Relaxed crystal structures

Sc9Sn3N2 (P-3m1), relaxed in r2SCAN:
{"group": "P-3m1", "cell": {"a": 6.325, "c": 7.749}, "sites": [["Sc", "3e", 0.5, 0, 0], ["Sc", "6i", 0.1679, 0.8321, 0.3299], ["Sn", "1a", 0, 0, 0], ["Sn", "2d", "1/3", "2/3", 0.6636], ["N", "2d", "1/3", "2/3", 0.1621]]}

Sc2PtSn (P21/m), relaxed in r2SCAN:
{"group": "P2_1/m", "cell": {"a": 5.722, "b": 4.416, "c": 7.112, "beta": 112.17}, "sites": [["Sc", "2e", 0.1679, 0.25, 0.4371], ["Sc", "2e", 0.2564, 0.25, 0.9181], ["Pt", "2e", 0.6489, 0.25, 0.3085], ["Sn", "2e", 0.6956, 0.25, 0.7718]]}

Sc2PtSn (Fm-3m), relaxed in r2SCAN:
{"group": "Fm-3m", "cell": {"a": 6.847}, "sites": [["Sc", "8c", 0.25, 0.25, 0.25], ["Pt", "4a", 0, 0, 0], ["Sn", "4b", 0.5, 0.5, 0.5]]}
